Relaxed structures: Si0.46875Ge0.53125/Si0.71875Ge0.28125 on Si0.75Ge0.25(001)

Each layer is strained to the substrate's lattice, and an alloy is one quasirandom cell.

A superlattice of the two layers (Ge39Si57), relaxed in r2SCAN:
96
Lattice="7.7584 0 0 0 7.7584 0 0 0 33.2065" pbc="T T T"
Ge 3.905 0.01 0.671
Ge 7.728 0.009 0.69
Ge 0.021 3.872 0.7
Ge 3.856 3.87 0.672
Ge 1.945 0.004 2.097
Si 5.809 0.025 2.106
Si 1.948 3.874 2.095
Ge 5.808 3.855 2.121
Si 5.792 1.908 3.501
Ge 1.966 1.969 3.508
Ge 1.967 5.788 3.509
Ge 5.791 5.853 3.511
Si 3.905 1.938 4.896
Ge 7.73 1.939 4.903
Ge 0 5.818 4.94
Si 3.879 5.818 4.93
Si 0.024 0.012 6.309
Si 3.856 0.011 6.253
Si 3.912 3.867 6.253
Si 7.726 3.866 6.31
Si 1.956 0.031 7.643
Ge 5.804 0.026 7.649
Ge 1.955 3.849 7.643
Si 5.803 3.852 7.649
Si 1.97 1.912 9.043
Si 5.789 1.967 9.042
Ge 5.788 5.787 9.043
Ge 1.971 5.85 9.044
Ge -0.001 1.939 10.405
Si 3.88 1.94 10.408
Si 3.884 5.82 10.456
Ge 7.753 5.82 10.458
Ge 3.916 0.012 11.823
Ge 3.851 3.869 11.822
Ge 7.72 0.015 11.883
Ge 0.028 3.865 11.878
Ge 1.956 0.005 13.255
Si 5.799 0.032 13.288
Ge 5.804 3.847 13.276
Si 1.955 3.873 13.26
Si 5.79 1.919 14.68
Ge 1.97 1.966 14.671
Ge 1.971 5.79 14.668
Ge 5.789 5.842 14.67
Ge 7.737 1.937 16.072
Si 3.899 1.959 16.063
Ge 0 5.82 16.099
Si 3.881 5.797 16.088
Ge 3.874 0.007 17.45
Si 3.889 3.871 17.437
Si 0.007 0.008 17.484
Si 7.75 3.87 17.471
Si 1.922 0.006 18.847
Si 5.838 0.024 18.824
Si 1.946 3.872 18.788
Si 5.814 3.854 18.802
Si 5.821 1.945 20.18
Si 1.939 1.959 20.17
Si 1.939 5.798 20.159
Ge 5.82 5.813 20.179
Si 0.007 1.969 21.522
Si 3.874 1.965 21.519
Si 0.032 5.79 21.538
Si 3.848 5.793 21.53
Ge 0.042 0.003 22.897
Si 3.89 3.881 22.891
Si 7.749 3.877 22.896
Ge 3.838 7.756 22.89
Si 5.819 3.885 24.238
Ge 1.94 3.88 24.29
Si 1.944 7.758 24.339
Ge 5.816 7.753 24.288
Si 1.961 1.927 25.671
Ge 5.796 1.98 25.67
Si 1.937 5.831 25.694
Ge 5.822 5.778 25.694
Si 3.848 1.97 27.049
Ge 0.032 1.945 27.071
Si 0.026 5.813 27.075
Si 3.853 5.79 27.054
Ge 3.873 0.003 28.417
Si 0.019 3.901 28.444
Si 3.858 3.878 28.424
Si 0.005 7.736 28.438
Si 5.816 3.861 29.747
Si 5.84 0.02 29.784
Si 1.94 3.885 29.808
Si 1.917 7.753 29.808
Si 1.93 1.936 31.145
Si 5.826 1.952 31.129
Ge 5.821 5.808 31.141
Si 1.936 5.823 31.165
Si 3.881 1.94 32.469
Si 7.755 1.946 32.491
Si 0.015 5.814 32.523
Si 3.863 5.82 32.508
